Relaxed structures: Fm-3m CaF2(110) on P4/nmm PrOI(001)

5 cells of CaF2(110) on 6 of PrOI(001), with [1-11] along [120]; the film is strained by +1.5% and −4.3% in the plane and +1.9% along its normal. The learned potential PET-MAD placed the film on the substrate, for up to three pairs of terminations. DFT then relaxed up to 6 Å on each side of the interface, with the rest of the substrate held and the rest of the film rigid, and the same atoms of each slab alone.

The strained slab of Fm-3m CaF2(110) alone (50 Ca and 100 F atoms), relaxed in r2SCAN+rVV10:
150
Lattice="4.1046 8.2093 0 -8.2093 8.2093 0 0 0 30.72" pbc="T T F"
F 0.644 2.92 6.556
F -0.629 5.465 6.555
F -5.102 6.203 6.556
F 2.655 7.107 6.555
F -1.818 7.845 6.556
F -6.375 8.749 6.555
F 1.465 9.487 6.556
F -3.091 10.391 6.555
F 0.192 12.033 6.555
F -4.281 12.771 6.556
Ca -0.402 0.909 6.743
Ca -2.865 5.834 6.743
Ca 0.419 7.476 6.743
Ca -5.328 10.76 6.743
Ca -2.044 12.402 6.743
Ca 0.008 4.192 8.441
Ca -5.739 7.476 8.441
Ca -2.455 9.118 8.441
Ca 0.829 10.759 8.441
Ca -4.918 14.043 8.441
F -1.01 2.123 8.551
F -2.259 4.62 8.551
F 1.025 6.262 8.551
F -3.473 7.049 8.551
F -0.189 8.691 8.551
F -4.721 9.545 8.551
F -1.438 11.187 8.551
F -5.936 11.975 8.551
F -2.652 13.616 8.551
F -3.901 16.113 8.551
Ca -0.404 0.908 10.504
F 0.609 2.986 10.469
F -0.596 5.397 10.468
Ca -2.867 5.834 10.504
F -5.137 6.27 10.469
F 2.687 7.039 10.468
Ca 0.417 7.476 10.504
F -1.854 7.912 10.469
F -6.343 8.681 10.468
F 1.43 9.553 10.469
F -3.059 10.323 10.468
Ca -5.33 10.759 10.504
F 0.225 11.965 10.468
Ca -2.046 12.401 10.504
F -4.316 12.837 10.469
F -1.009 2.114 12.427
Ca 0.006 4.191 12.428
F -2.264 4.627 12.427
F 1.019 6.269 12.427
F -3.472 7.04 12.427
Ca -5.741 7.475 12.428
F -0.188 8.682 12.427
Ca -2.457 9.117 12.428
F -4.727 9.553 12.427
Ca 0.827 10.759 12.428
F -1.443 11.195 12.427
F -5.934 11.965 12.427
F -2.651 13.607 12.427
Ca -4.92 14.043 12.428
F -3.906 16.12 12.427
Ca -0.405 0.908 14.383
F 0.609 2.985 14.383
F -0.598 5.398 14.382
Ca -2.867 5.833 14.383
F -5.138 6.269 14.383
F 2.685 7.04 14.382
Ca 0.416 7.475 14.383
F -1.854 7.911 14.383
F -6.345 8.682 14.382
F 1.43 9.553 14.383
F -3.061 10.323 14.382
Ca -5.33 10.759 14.383
F 0.223 11.965 14.382
Ca -2.046 12.401 14.383
F -4.317 12.836 14.383
F -1.009 2.114 16.337
Ca 0.006 4.191 16.338
F -2.264 4.627 16.338
F 1.019 6.269 16.338
F -3.472 7.04 16.337
Ca -5.741 7.475 16.338
F -0.188 8.682 16.337
Ca -2.457 9.117 16.338
F -4.727 9.553 16.338
Ca 0.827 10.759 16.338
F -1.443 11.195 16.338
F -5.934 11.965 16.337
F -2.651 13.607 16.337
Ca -4.92 14.043 16.338
F -3.906 16.12 16.338
Ca -0.405 0.908 18.293
F 0.609 2.985 18.293
F -0.598 5.398 18.293
Ca -2.867 5.833 18.293
F -5.138 6.269 18.293
F 2.685 7.04 18.293
Ca 0.416 7.475 18.293
F -1.854 7.911 18.293
F -6.345 8.682 18.293
F 1.43 9.553 18.293
F -3.061 10.323 18.293
Ca -5.33 10.759 18.293
F 0.223 11.965 18.293
Ca -2.046 12.401 18.293
F -4.317 12.836 18.293
Ca 0.006 4.191 20.225
Ca -5.741 7.475 20.225
Ca -2.457 9.117 20.225
Ca 0.826 10.759 20.225
Ca -4.92 14.042 20.225
F -1.008 2.112 20.255
F -2.265 4.627 20.255
F 1.019 6.269 20.255
F -3.471 7.038 20.255
F -0.188 8.68 20.255
F -4.728 9.553 20.255
F -1.444 11.195 20.255
F -5.934 11.963 20.255
F -2.65 13.605 20.255
F -3.907 16.12 20.255
F 0.614 2.982 22.179
F -0.599 5.407 22.178
F -5.133 6.266 22.179
F 2.685 7.049 22.178
F -1.849 7.907 22.179
F -6.346 8.691 22.178
F 1.435 9.549 22.179
F -3.062 10.333 22.178
F 0.222 11.975 22.178
F -4.312 12.833 22.179
Ca -0.403 0.91 22.289
Ca -2.866 5.835 22.289
Ca 0.418 7.477 22.289
Ca -5.328 10.761 22.289
Ca -2.045 12.403 22.289
Ca 0.009 4.194 23.981
Ca -5.738 7.478 23.981
Ca -2.454 9.12 23.981
Ca 0.83 10.761 23.981
Ca -4.917 14.045 23.981
F -1.042 2.187 24.186
F -2.227 4.56 24.183
F 1.057 6.202 24.183
F -3.505 7.112 24.186
F -0.222 8.754 24.186
F -4.689 9.486 24.183
F -1.406 11.127 24.183
F -5.968 12.038 24.186
F -2.684 13.68 24.186
F -3.869 16.053 24.183
